Relaxed structures: I41/amd Sn(101) on Pm-3n Nb3Te(110)

4 cells of Sn(101) on 2 of Nb3Te(110), with [13-1] along [1-11]; the film is strained by +3.5% and −2.8% in the plane and +0.2% along its normal. The learned potential PET-MAD placed the film on the substrate, for up to three pairs of terminations. DFT then relaxed up to 6 Å on each side of the interface, with the rest of the substrate held and the rest of the film rigid, and the same atoms of each slab alone.

The interface (48 Nb, 40 Sn and 16 Te atoms), relaxed in r2SCAN+rVV10:
104
Lattice="5.2535 7.4296 0 -5.2535 7.4296 0 0 0 40.32" pbc="T T F"
Te 0.001 0.013 6.517
Te 0.001 7.442 6.517
Te -2.631 11.133 6.521
Te 2.622 11.133 6.521
Nb -0.004 4.557 7.492
Nb -2.624 6.591 7.493
Nb 2.63 6.591 7.493
Nb -0.004 11.987 7.492
Nb -1.311 1.857 8.434
Nb 1.315 1.858 8.436
Nb -1.311 9.287 8.434
Nb 1.315 9.288 8.436
Nb -2.626 4.691 9.275
Nb 2.628 4.691 9.275
Nb -0.001 6.457 9.272
Nb -0.001 13.887 9.272
Te 0.001 3.717 10.238
Te -2.627 7.431 10.238
Te 2.627 7.431 10.238
Te 0.001 11.147 10.238
Nb 0 0.93 11.137
Nb 0 8.36 11.137
Nb -2.626 10.214 11.136
Nb 2.627 10.214 11.136
Nb -3.94 5.572 12.077
Nb -1.313 5.572 12.077
Nb 1.313 5.572 12.077
Nb 3.94 5.572 12.077
Nb 0 2.786 13.005
Nb -2.627 8.358 13.005
Nb 2.627 8.358 13.005
Nb 0 10.216 13.005
Te 0 0 13.934
Te -2.627 3.715 13.934
Te 2.627 3.715 13.934
Te 0 7.43 13.934
Nb 0 4.644 14.863
Nb -2.627 6.501 14.863
Nb 2.627 6.501 14.863
Nb 0 12.073 14.863
Nb -1.31 1.856 15.785
Nb 1.311 1.859 15.785
Nb -1.311 9.288 15.782
Nb 1.317 9.283 15.791
Nb 2.621 4.648 16.721
Nb -2.618 4.651 16.72
Nb -0.001 6.501 16.726
Nb 0.004 13.921 16.715
Te -2.625 7.461 17.647
Te 0.001 11.122 17.641
Te 0.003 3.714 17.663
Te 2.623 7.432 17.658
Nb -0.008 0.958 18.552
Nb 0.01 8.405 18.59
Nb -2.636 10.203 18.595
Nb 2.643 10.178 18.571
Nb -1.307 5.602 19.434
Nb -1.3 12.993 19.432
Nb 1.319 12.989 19.407
Nb 1.317 5.582 19.49
Nb 0.023 2.808 20.415
Nb -2.645 8.294 20.412
Nb 2.679 8.276 20.448
Nb 0.009 10.344 20.451
Sn 0.028 0.057 21.31
Sn 0.02 7.537 21.333
Sn 2.624 11.075 21.326
Sn -2.579 11.036 21.42
Sn -0.048 4.779 22.446
Sn 2.912 6.314 22.628
Sn -2.738 6.377 22.605
Sn 0.305 9.953 23.253
Sn 0.067 13.321 24.577
Sn 2.713 9.509 24.827
Sn 1.363 3.892 24.928
Sn -1.219 7.66 24.939
Sn 0.153 1.245 25.661
Sn -2.514 4.922 25.74
Sn 1.518 6.863 25.716
Sn -1.114 10.747 25.761
Sn -0.073 4.38 27.546
Sn 3.867 6.238 27.546
Sn -2.7 8.095 27.546
Sn 1.24 9.953 27.546
Sn -1.21 1.712 28.412
Sn -3.837 5.426 28.412
Sn 0.103 7.284 28.412
Sn -2.523 10.999 28.412
Sn -1.567 4.869 30.344
Sn 2.373 6.726 30.344
Sn -4.194 8.584 30.344
Sn -0.254 10.441 30.344
Sn 1.247 4.064 31.233
Sn -1.38 7.779 31.233
Sn 2.56 9.636 31.233
Sn -0.067 13.351 31.233
Sn -0.312 1.563 33.089
Sn -2.939 5.278 33.089
Sn 1.002 7.136 33.089
Sn -1.625 10.85 33.089
Sn -0.197 4.481 33.896
Sn 3.743 6.339 33.896
Sn -2.824 8.196 33.896
Sn 1.117 10.053 33.896

The strained slab of I41/amd Sn(101) alone (40 Sn atoms), relaxed in r2SCAN+rVV10:
40
Lattice="5.2535 7.4296 0 -5.2535 7.4296 0 0 0 25.6" pbc="T T F"
Sn -3.717 5.422 6.815
Sn 0.3 7.259 7.061
Sn -0.914 1.715 7.229
Sn -2.254 10.968 7.233
Sn -1.055 4.684 7.799
Sn 3.029 6.516 7.761
Sn -3.454 8.265 7.758
Sn 0.489 10.194 7.775
Sn 0.146 13.266 9.584
Sn 1.296 4.014 9.676
Sn -1.188 7.718 9.709
Sn 2.693 9.591 9.745
Sn 0.315 1.294 10.472
Sn 1.656 6.884 10.496
Sn -1.035 10.648 10.456
Sn -2.312 5.056 10.561
Sn -0.052 4.448 12.437
Sn 3.888 6.306 12.437
Sn -2.679 8.163 12.437
Sn 1.262 10.021 12.437
Sn -1.189 1.779 13.303
Sn -3.815 5.494 13.303
Sn 0.125 7.352 13.303
Sn -2.502 11.066 13.303
Sn -1.546 4.937 15.235
Sn 2.394 6.794 15.235
Sn -4.173 8.652 15.235
Sn -0.233 10.509 15.235
Sn 1.268 4.132 16.124
Sn -1.359 7.847 16.124
Sn 2.581 9.704 16.124
Sn -0.045 13.419 16.124
Sn -0.291 1.631 17.98
Sn -2.917 5.346 17.98
Sn 1.023 7.204 17.98
Sn -1.604 10.918 17.98
Sn -0.176 4.549 18.787
Sn 3.764 6.407 18.787
Sn -2.802 8.264 18.787
Sn 1.138 10.121 18.787

The interface (48 Nb, 40 Sn and 16 Te atoms), relaxed in r2SCAN+rVV10:
104
Lattice="5.2535 7.4296 0 -5.2535 7.4296 0 0 0 40.96" pbc="T T F"
Te -0.001 0.01 6.538
Te -0.001 7.44 6.538
Nb -2.628 6.71 7.549
Nb 2.625 6.71 7.549
Nb 0 4.583 7.626
Nb 0 12.013 7.626
Nb -1.308 1.865 8.514
Nb 1.312 1.864 8.514
Nb -1.308 9.294 8.514
Nb 1.312 9.294 8.514
Nb -2.627 4.687 9.213
Nb 2.627 4.687 9.213
Nb -0.001 6.452 9.305
Nb -0.001 13.881 9.305
Te 0.001 3.719 10.319
Te -2.627 7.42 10.306
Te 2.627 7.42 10.306
Te 0.001 11.148 10.319
Nb 0 0.928 11.191
Nb 0 8.357 11.191
Nb -2.626 10.228 11.171
Nb 2.628 10.228 11.171
Nb -3.94 5.572 12.128
Nb -1.313 5.572 12.128
Nb 1.313 5.572 12.128
Nb 3.94 5.572 12.128
Nb 0 2.786 13.057
Nb -2.627 8.358 13.057
Nb 2.627 8.358 13.057
Nb 0 10.216 13.057
Te 0 0 13.985
Te -2.627 3.715 13.985
Te 2.627 3.715 13.985
Te 0 7.43 13.985
Nb 0 4.644 14.914
Nb -2.627 6.501 14.914
Nb 2.627 6.501 14.914
Nb 0 12.073 14.914
Nb -1.306 1.853 15.83
Nb -3.934 9.277 15.846
Nb -1.315 9.286 15.837
Nb 1.312 9.287 15.84
Nb -2.617 4.642 16.76
Nb 2.626 4.632 16.754
Nb -0.006 6.503 16.759
Nb 0.022 13.945 16.761
Te -0.01 3.679 17.706
Te -2.606 7.443 17.728
Te 2.647 7.441 17.67
Te -0.005 11.128 17.706
Nb 0.009 8.416 18.636
Nb 2.626 10.137 18.591
Nb -2.619 10.174 18.637
Nb 0.012 0.968 18.672
Nb -3.922 5.55 19.447
Nb 1.307 5.582 19.38
Nb -1.308 5.532 19.541
Nb -1.29 13.019 19.461
Nb 2.683 8.161 20.497
Nb -2.593 8.321 20.541
Nb 0.01 2.871 20.593
Nb -0.086 10.297 20.595
Te 2.564 10.983 21.23
Te 2.582 3.849 21.283
Sn 0.1 7.422 21.284
Sn 0.029 14.781 21.363
Sn -2.684 6.404 22.72
Sn 0.06 4.911 23.011
Sn 2.466 7.152 23.387
Sn -1.306 9.098 23.359
Sn -0.544 1.894 23.497
Sn 0.378 11.702 23.579
Sn -2.347 4.214 25.288
Sn -3.535 9.755 25.39
Sn 4.284 6.127 25.481
Sn 0.397 7.904 25.46
Sn 0.493 4.983 26.282
Sn -3.466 6.912 26.317
Sn 3.122 8.894 26.38
Sn -0.761 10.607 26.384
Sn 0.252 1.905 28.166
Sn 2.879 5.62 28.166
Sn -1.061 7.477 28.166
Sn 1.566 11.192 28.166
Sn -0.884 4.574 29.032
Sn 1.742 8.289 29.032
Sn -2.198 10.146 29.032
Sn 0.429 13.861 29.032
Sn 1.385 5.131 30.964
Sn -2.555 6.989 30.964
Sn 4.012 8.846 30.964
Sn 0.072 10.704 30.964
Sn -2.368 4.079 31.853
Sn 0.259 7.794 31.853
Sn -3.681 9.651 31.853
Sn -1.055 13.366 31.853
Sn 0.014 4.722 33.709
Sn -3.926 6.58 33.709
Sn 2.64 8.437 33.709
Sn -1.3 10.294 33.709
Sn 0.129 1.804 34.516
Sn 2.756 5.519 34.516
Sn -1.185 7.377 34.516
Sn 1.442 11.091 34.516

The slab of Pm-3n Nb3Te(110) alone (48 Nb and 16 Te atoms), relaxed in r2SCAN+rVV10:
64
Lattice="5.2535 7.4296 0 -5.2535 7.4296 0 0 0 28" pbc="T T F"
Te -0.001 0.01 6.554
Te -0.001 7.44 6.554
Nb 0 4.583 7.642
Nb -2.628 6.71 7.565
Nb 2.625 6.71 7.565
Nb 0 12.013 7.642
Nb -1.308 1.865 8.53
Nb 1.312 1.864 8.531
Nb -1.308 9.294 8.53
Nb 1.312 9.294 8.531
Nb -2.627 4.687 9.229
Nb 2.627 4.687 9.229
Nb -0.001 6.452 9.322
Nb -0.001 13.881 9.322
Te 0.001 3.719 10.335
Te -2.627 7.42 10.323
Te 2.627 7.42 10.323
Te 0.001 11.148 10.335
Nb 0 0.928 11.207
Nb 0 8.357 11.207
Nb -2.626 10.228 11.187
Nb 2.628 10.228 11.187
Nb -3.94 5.572 12.144
Nb -1.313 5.572 12.144
Nb 1.313 5.572 12.144
Nb 3.94 5.572 12.144
Nb 0 2.786 13.073
Nb -2.627 8.358 13.073
Nb 2.627 8.358 13.073
Nb 0 10.216 13.073
Te 0 0 14.002
Te -2.627 3.715 14.002
Te 2.627 3.715 14.002
Te 0 7.43 14.002
Nb 0 4.644 14.93
Nb -2.627 6.501 14.93
Nb 2.627 6.501 14.93
Nb 0 12.073 14.93
Nb -3.936 9.281 15.864
Nb -1.317 9.281 15.864
Nb 1.317 9.281 15.864
Nb 3.936 9.281 15.864
Nb -2.627 4.619 16.782
Nb 2.627 4.619 16.782
Nb 0 6.507 16.815
Nb 0 13.937 16.815
Te 0 3.678 17.691
Te -2.627 7.435 17.701
Te 2.627 7.435 17.701
Te 0 11.107 17.691
Nb -2.627 10.158 18.672
Nb 2.627 10.158 18.672
Nb 0 0.953 18.796
Nb 0 8.383 18.796
Nb -3.93 5.558 19.464
Nb -1.323 5.558 19.464
Nb 1.323 5.558 19.464
Nb 3.931 5.558 19.464
Nb 0 3.007 20.419
Nb -2.627 8.268 20.367
Nb 2.627 8.268 20.367
Nb 0 10.437 20.419
Te -2.627 11.13 21.435
Te 2.627 11.13 21.435
